Relaxed surfaces of LiZr4N5 (I4/m)

Miller indices refer to the conventional cell with roughly a = 7.2 Å, c = 4.5 Å. A slab's termination, or an adsorbate's site, needn't be the most stable one. Unless it was free, the lattice is the bulk crystal's, which may come from another functional.

A (001) slab (4 Li, 20 N and 16 Zr atoms), relaxed in RPBE:
40
Lattice="7.2437 0 0 0 7.2437 0 0 0 21.8296" pbc="T T F"
N 3.622 3.622 7.377
N 4.97 0.744 7.521
N 0.744 2.273 7.521
N 6.5 4.97 7.521
N 2.273 6.5 7.521
Li 0 0 7.588
Zr 2.852 1.449 7.607
Zr 5.795 2.852 7.607
Zr 1.449 4.392 7.607
Zr 4.392 5.795 7.607
N 2.889 1.43 9.706
N 5.814 2.889 9.706
N 1.43 4.355 9.706
N 4.355 5.814 9.706
N 0 0 9.813
Zr 5.119 0.738 9.816
Zr 0.738 2.125 9.816
Li 3.622 3.622 9.767
Zr 6.506 5.119 9.816
Zr 2.125 6.506 9.816
Zr 2.884 1.497 12.014
Zr 5.747 2.884 12.014
N 3.622 3.622 12.016
Zr 1.497 4.36 12.014
Zr 4.36 5.747 12.014
Li 0 0 12.063
N 5.052 0.733 12.124
N 0.733 2.192 12.124
N 6.511 5.052 12.124
N 2.192 6.511 12.124
Zr 5.071 0.77 14.222
Zr 0.77 2.173 14.222
Li 3.622 3.622 14.241
Zr 6.474 5.071 14.222
Zr 2.173 6.474 14.222
N 2.878 1.348 14.309
N 5.895 2.878 14.309
N 1.348 4.366 14.309
N 4.366 5.895 14.309
N 0 0 14.453

A (001) slab with F added as an adsorbate (1 F, 4 Li, 20 N and 16 Zr atoms), relaxed in RPBE with the first 20 atoms held:
41
Lattice="7.2437 0 0 0 7.2437 0 0 0 21.8296" pbc="T T F"
N 3.622 3.622 6.127
Li 0 0 6.338
N 4.97 0.744 6.271
N 0.744 2.273 6.271
N 6.5 4.97 6.271
N 2.273 6.5 6.271
Zr 2.852 1.449 6.357
Zr 5.795 2.852 6.357
Zr 1.449 4.392 6.357
Zr 4.392 5.795 6.357
N 2.889 1.43 8.456
N 5.814 2.889 8.456
Li 3.622 3.622 8.517
N 1.43 4.355 8.456
N 4.355 5.814 8.456
N 0 0 8.563
Zr 5.119 0.738 8.566
Zr 0.738 2.125 8.566
Zr 6.506 5.119 8.566
Zr 2.125 6.506 8.566
Zr 2.855 1.515 10.803
N 0.753 2.227 10.844
Zr 5.791 2.867 10.782
N 3.618 3.622 10.779
Zr 1.475 4.345 10.792
Zr 4.361 5.752 10.768
Li 0.029 0.049 10.855
N 5.04 0.739 10.872
N 6.502 5.042 10.871
N 2.198 6.508 10.878
Zr 5.094 0.773 12.978
N 2.885 1.34 13.02
N 5.916 2.872 13.037
Li 3.653 3.641 13.009
N 1.342 4.403 13.03
Zr 6.471 5.09 12.979
Zr 2.171 6.476 12.985
N 4.368 5.898 13.051
N 7.235 7.23 13.176
Zr 0.79 2.203 13.314
F 0.876 2.253 15.281
